Relaxed surfaces of Si2AlS (P-3m1)

Miller indices refer to the conventional cell with roughly a = 3.7 Å, c = 14.0 Å. A slab's termination, or an adsorbate's site, needn't be the most stable one. Unless it was free, the lattice is the bulk crystal's, which may come from another functional.

A (0001) slab (2 Al, 2 S and 4 Si atoms), relaxed in r2SCAN+D4:
8
Lattice="3.7383 0 0 -1.8691 3.2375 0 0 0 24.6467" pbc="T T F"
S 0 2.158 6.959
Al 1.869 1.079 7.901
Si 1.869 1.079 10.326
Si 0 0 11.151
Si 0 0 13.496
Si 0 2.158 14.321
Al 0 2.158 16.746
S 1.869 1.079 17.688
